Relaxed surfaces of RhBi2 (P31m)

Miller indices refer to the conventional cell with roughly a = 6.5 Å, c = 6.1 Å. A slab's termination, or an adsorbate's site, needn't be the most stable one. Unless it was free, the lattice is the bulk crystal's, which may come from another functional.

A (0001) slab (12 Bi and 6 Rh atoms), relaxed in RPBE with the first 6 atoms held:
18
Lattice="6.6338 0 0 -3.3169 5.7451 0 0 0 24.085" pbc="T T F"
Bi 4.057 0 10.895
Bi 1.288 2.232 10.895
Bi -2.029 3.513 10.895
Bi 0 0 13.191
Bi 3.317 1.915 14.014
Bi 0 3.83 14.014
Bi 0 0 7.16
Bi 3.317 1.915 8.065
Bi 0 3.83 8.065
Rh 1.683 0 9.285
Rh -0.842 1.458 9.285
Rh 2.475 4.287 9.285
Rh 1.684 0 15.302
Rh -0.842 1.459 15.302
Rh 2.475 4.287 15.302
Bi 4.072 0 16.878
Bi 1.281 2.219 16.878
Bi -2.036 3.526 16.878

A (0001) slab (12 Bi and 6 Rh atoms), relaxed in RPBE with the first 9 atoms held:
18
Lattice="6.6338 0 0 -3.3169 5.7451 0 0 0 24.085" pbc="T T F"
Bi 0 0 5.91
Bi 3.317 1.915 6.815
Bi 0 3.83 6.815
Rh 1.683 0 8.035
Rh -0.842 1.458 8.035
Rh 2.475 4.287 8.035
Bi 4.057 0 9.645
Bi 1.288 2.232 9.645
Bi -2.029 3.513 9.645
Bi 0 0 12.249
Bi 3.317 1.915 13.151
Bi 0 3.83 13.151
Rh 1.677 0 14.382
Rh -0.838 1.452 14.382
Rh 2.479 4.293 14.382
Bi 4.073 0 15.97
Bi 1.28 2.218 15.97
Bi -2.037 3.527 15.97

A (0001) slab with OH added as an adsorbate (12 Bi, 1 H, 1 O and 6 Rh atoms), relaxed in RPBE with the first 9 atoms held:
20
Lattice="6.6338 0 0 -3.3169 5.7451 0 0 0 24.085" pbc="T T F"
Bi 4.072 0 5.957
Bi 1.281 2.219 5.957
Bi -2.036 3.526 5.957
Rh 1.684 0 7.533
Rh -0.842 1.459 7.533
Rh 2.475 4.287 7.533
Bi 3.317 1.915 8.821
Bi 0 3.83 8.821
Bi 0 0 9.645
Bi 1.244 2.156 12.276
Bi -2.072 3.591 12.281
Bi 0.813 5.717 12.277
Rh 5.789 1.456 13.951
Rh 2.458 4.285 13.982
Rh -1.635 5.726 13.98
Bi 3.343 1.9 15.127
Bi -0.01 3.812 15.112
Bi 6.613 0.014 16.085
O 3.794 1.863 17.289
H 2.975 1.821 17.813

A (0001) slab with O2H added as an adsorbate (12 Bi, 1 H, 2 O and 6 Rh atoms), relaxed in RPBE with the first 9 atoms held:
21
Lattice="6.6338 0 0 -3.3169 5.7451 0 0 0 24.085" pbc="T T F"
Bi 4.072 0 5.957
Bi 1.281 2.219 5.957
Bi -2.036 3.526 5.957
Rh 1.684 0 7.533
Rh -0.842 1.459 7.533
Rh 2.475 4.287 7.533
Bi 3.317 1.915 8.821
Bi 0 3.83 8.821
Bi 0 0 9.645
Bi 4.136 0.006 12.279
Bi 1.268 2.15 12.286
Bi 4.55 3.594 12.288
Rh 1.685 0.016 13.989
Rh 5.787 1.459 13.956
Rh 2.482 4.284 13.983
Bi 3.328 1.918 15.116
Bi 0.007 3.796 15.103
Bi -0.014 0.032 16.1
O -0.035 3.139 17.284
O 0.762 4.019 18.153
H 0.054 4.441 18.676
